Relaxed surfaces of MnGaO3 (P-1)

Miller indices refer to the conventional cell with roughly a = 6.2 Å, b = 6.0 Å, c = 3.2 Å, alpha = 83.3°, beta = 104.5°, gamma = 78.6°. A slab's termination, or an adsorbate's site, needn't be the most stable one. Unless it was free, the lattice is the bulk crystal's, which may come from another functional.

A (100) slab with OH added as an adsorbate (8 Ga, 1 H, 8 Mn and 25 O atoms, net moment 1 μB), relaxed in r2SCAN with the first 26 atoms held:
42
Lattice="5.9606 0 0 -0.7051 6.2372 0 0 0 24.2898" pbc="T T F"
O 5.578 1.542 5.969
O 2.989 1.595 5.994
O 2.637 4.713 5.994
O 5.225 4.66 5.969
Mn 4.459 0.014 6.151
Mn 4.107 3.133 6.151
Ga 1.298 1.558 6.841
Ga 0.945 4.677 6.841
O 1.11 3.115 7.84
O 0.757 6.234 7.84
O 4.487 0.031 8.121
O 4.135 3.15 8.121
Ga 4.236 1.581 9.085
Ga 3.884 4.7 9.085
Mn 1.523 0.002 9.811
Mn 1.17 3.12 9.811
O 2.606 1.502 9.902
O 2.254 4.621 9.902
O -0.119 1.692 10.021
O -0.472 4.811 10.021
O 1.366 0.005 11.769
O 1.014 3.123 11.769
O 4.601 0.194 11.888
O 4.248 3.313 11.888
Mn 5.685 1.695 11.979
Mn 5.332 4.813 11.979
Ga 2.973 0.096 12.724
Ga 2.618 3.253 12.725
O 2.721 1.664 13.646
O 2.381 4.786 13.749
O 5.744 1.696 13.938
O 5.405 4.821 13.917
Ga 5.923 0.128 14.913
Ga 5.556 3.266 14.904
Mn 2.742 1.692 15.594
O 1.684 0.109 15.725
O 4.239 0.121 15.746
O 1.276 3.24 15.733
O 3.82 3.273 15.682
Mn 2.404 4.789 15.733
O 2.412 4.757 17.519
H 3.007 5.454 17.824

A (100) slab (8 Ga, 8 Mn and 24 O atoms), relaxed in r2SCAN with the first 26 atoms held:
40
Lattice="5.9606 0 0 -0.7051 6.2372 0 0 0 24.2898" pbc="T T F"
O 5.578 1.542 5.969
O 2.989 1.595 5.994
O 2.637 4.713 5.994
O 5.225 4.66 5.969
Mn 4.459 0.014 6.151
Mn 4.107 3.133 6.151
Ga 1.298 1.558 6.841
Ga 0.945 4.677 6.841
O 1.11 3.115 7.84
O 0.757 6.234 7.84
O 4.487 0.031 8.121
O 4.135 3.15 8.121
Ga 4.236 1.581 9.085
Ga 3.884 4.7 9.085
Mn 1.523 0.002 9.811
Mn 1.17 3.12 9.811
O 2.606 1.502 9.902
O 2.254 4.621 9.902
O -0.119 1.692 10.021
O -0.472 4.811 10.021
O 1.366 0.005 11.769
O 1.014 3.123 11.769
O 4.601 0.194 11.888
O 4.248 3.313 11.888
Mn 5.685 1.695 11.979
Mn 5.332 4.813 11.979
Ga 2.972 0.114 12.706
Ga 2.619 3.234 12.706
O 2.721 1.664 13.67
O 2.368 4.783 13.669
O 5.747 1.7 13.952
O 5.395 4.819 13.951
Ga 5.91 0.139 14.949
Ga 5.557 3.258 14.949
Mn 2.746 1.685 15.64
Mn 2.396 4.802 15.642
O 4.219 0.103 15.796
O 1.63 0.155 15.823
O 3.864 3.224 15.796
O 1.276 3.273 15.824
